Relaxed structures: Fd-3m MgAl2O4(110) on P-4m2 AlInAs2(112) [zincblende (110)]

1 cell of MgAl2O4(110) on 1 of AlInAs2(112), with [1-10] along [1-10]; the film is strained by +3.1% and +2.7% in the plane and −1.4% along its normal. The learned potential PET-MAD placed the film on the substrate, for up to three pairs of terminations. DFT then relaxed up to 6 Å on each side of the interface, with the rest of the substrate held and the rest of the film rigid, and the same atoms of each slab alone.

The strained slab of Fd-3m MgAl2O4(110) alone (28 Al, 14 Mg and 56 O atoms), relaxed in r2SCAN+rVV10:
98
Lattice="5.8546 0 0 0 8.3105 0 0 0 33.6" pbc="T T F"
O 0.818 3.881 6.833
O 0.801 0.428 7.203
Al 0.803 2.252 7.272
Mg 0.803 5.379 8.111
Al 2.113 0.095 8.541
Al 5.342 0.095 8.538
O 2.163 2.073 8.476
O 5.291 2.078 8.469
Mg 3.724 3.207 8.461
O 2.309 6.633 8.467
O 5.147 6.632 8.465
O 3.728 0.139 9.489
Al 3.728 6.394 9.622
O 0.798 0.382 9.808
Al 0.799 2.322 9.89
O 0.8 4.228 9.897
O 3.727 4.486 9.874
Mg 3.727 1.26 11.165
O 2.119 2.436 11.211
O 5.334 2.436 11.21
Al 2.259 4.401 11.182
Al 5.194 4.401 11.182
O 2.444 6.3 11.192
O 5.009 6.3 11.191
Mg 0.799 7.362 11.234
O 0.798 4.24 12.449
O 3.727 4.493 12.448
Al 0.799 2.289 12.587
Al 3.727 6.444 12.588
O 3.726 0.086 12.726
O 0.8 0.338 12.727
Al 2.263 0.211 13.992
Al 5.19 0.212 13.992
O 2.104 2.152 13.992
O 5.348 2.153 13.993
Mg 3.725 3.295 13.992
Mg 0.8 5.439 13.992
O 2.422 6.58 13.991
O 5.033 6.582 13.992
O 3.726 0.085 15.259
O 0.8 0.337 15.258
Al 0.799 2.289 15.397
Al 3.727 6.444 15.397
O 0.799 4.241 15.535
O 3.727 4.493 15.536
Mg 3.728 1.283 16.802
O 2.105 2.427 16.801
O 5.35 2.425 16.801
Al 2.263 4.367 16.802
Al 5.19 4.367 16.801
O 2.421 6.308 16.802
O 5.031 6.308 16.802
Mg 0.798 7.451 16.801
O 0.798 4.24 18.068
O 3.727 4.493 18.067
Al 0.799 2.289 18.206
Al 3.727 6.444 18.206
O 3.726 0.086 18.344
O 0.8 0.338 18.345
Al 2.263 0.211 19.611
Al 5.19 0.212 19.611
O 2.104 2.152 19.611
O 5.348 2.153 19.611
Mg 3.725 3.295 19.61
Mg 0.8 5.439 19.611
O 2.422 6.58 19.61
O 5.033 6.582 19.61
O 3.726 0.085 20.877
O 0.8 0.337 20.876
Al 0.799 2.289 21.015
Al 3.727 6.444 21.015
O 0.799 4.241 21.154
O 3.727 4.493 21.154
Mg 3.728 1.258 22.436
O 2.12 2.434 22.388
O 5.332 2.436 22.389
Al 2.26 4.402 22.42
Al 5.193 4.402 22.42
O 2.442 6.3 22.407
O 5.01 6.3 22.409
Mg 0.799 7.362 22.369
Al 0.798 2.321 23.702
O 0.799 4.224 23.706
O 3.726 4.492 23.727
O 0.797 0.386 23.791
Al 3.727 6.395 23.98
O 3.729 0.136 24.11
Al 2.115 0.104 25.054
Al 5.34 0.102 25.059
O 2.17 2.071 25.13
O 5.284 2.078 25.139
Mg 3.722 3.211 25.138
O 2.304 6.638 25.135
O 5.149 6.635 25.139
Mg 0.803 5.378 25.474
Al 0.804 2.26 26.323
O 0.801 0.432 26.396
O 0.821 3.888 26.768
